Relaxed structures: V2CAs2

Biaxial strain was applied to V2CAs2 in the (0001) plane. Positive strain is tensile. Indices refer to the conventional cell of the ordered crystal (R-3m). The atoms and the rest of the lattice relaxed, so that the only stress is the imposed one.

V2CAs2 (R-3m), relaxed in rev-vdW-DF2 (VASP):
{"group": "R-3m", "cell": {"a": 2.979, "c": 28.807}, "sites": [["As", "6c", 0, 0, 0.2272], ["C", "3a", 0, 0, 0], ["V", "6c", 0, 0, 0.3711]]}

V2CAs2 (R-3m), -1.5% biaxial strain in the (0001) plane, relaxed in r2SCAN+D3(BJ) (VASP):
{"group": "R-3m", "cell": {"a": 2.924, "c": 28.925}, "sites": [["As", "6c", 0, 0, 0.2276], ["C", "3a", 0, 0, 0], ["V", "6c", 0, 0, 0.3716]]}

V2CAs2 (R-3m), -1.5% biaxial strain in the (0001) plane, relaxed in rev-vdW-DF2 (VASP):
{"group": "R-3m", "cell": {"a": 2.934, "c": 29.159}, "sites": [["As", "6c", 0, 0, 0.2271], ["C", "3a", 0, 0, 0], ["V", "6c", 0, 0, 0.3711]]}

V2CAs2 (R-3m), -0.75% biaxial strain in the (0001) plane, relaxed in r2SCAN+D3(BJ) (VASP):
{"group": "R-3m", "cell": {"a": 2.947, "c": 28.786}, "sites": [["As", "6c", 0, 0, 0.2277], ["C", "3a", 0, 0, 0], ["V", "6c", 0, 0, 0.3716]]}

V2CAs2 (R-3m), -0.75% biaxial strain in the (0001) plane, relaxed in rev-vdW-DF2 (VASP):
{"group": "R-3m", "cell": {"a": 2.956, "c": 28.971}, "sites": [["As", "6c", 0, 0, 0.2272], ["C", "3a", 0, 0, 0], ["V", "6c", 0, 0, 0.3711]]}

V2CAs2 (R-3m), +0.75% biaxial strain in the (0001) plane, relaxed in r2SCAN+D3(BJ) (VASP):
{"group": "R-3m", "cell": {"a": 2.991, "c": 28.476}, "sites": [["As", "6c", 0, 0, 0.2278], ["C", "3a", 0, 0, 0], ["V", "6c", 0, 0, 0.3716]]}

V2CAs2 (R-3m), +0.75% biaxial strain in the (0001) plane, relaxed in rev-vdW-DF2 (VASP):
{"group": "R-3m", "cell": {"a": 3.001, "c": 28.631}, "sites": [["As", "6c", 0, 0, 0.2271], ["C", "3a", 0, 0, 0], ["V", "6c", 0, 0, 0.3711]]}

V2CAs2 (R-3m), +1.5% biaxial strain in the (0001) plane, relaxed in r2SCAN+D3(BJ) (VASP):
{"group": "R-3m", "cell": {"a": 3.013, "c": 28.279}, "sites": [["As", "6c", 0, 0, 0.2276], ["C", "3a", 0, 0, 0], ["V", "6c", 0, 0, 0.3717]]}

V2CAs2 (R-3m), +1.5% biaxial strain in the (0001) plane, relaxed in rev-vdW-DF2 (VASP):
{"group": "R-3m", "cell": {"a": 3.023, "c": 28.453}, "sites": [["As", "6c", 0, 0, 0.227], ["C", "3a", 0, 0, 0], ["V", "6c", 0, 0, 0.3711]]}

V2CAs2 (R-3m), +1.5% biaxial strain in the (0001) plane, other dimensions held, relaxed in r2SCAN+D3(BJ) (VASP):
{"group": "R-3m", "cell": {"a": 3.013, "c": 28.629}, "sites": [["As", "6c", 0, 0, 0.2287], ["C", "3a", 0, 0, 0], ["V", "6c", 0, 0, 0.3713]]}

V2CAs2 (R-3m), +1.5% biaxial strain in the (0001) plane, other dimensions held, relaxed in rev-vdW-DF2 (VASP):
{"group": "R-3m", "cell": {"a": 3.023, "c": 28.806}, "sites": [["As", "6c", 0, 0, 0.2282], ["C", "3a", 0, 0, 0], ["V", "6c", 0, 0, 0.3707]]}
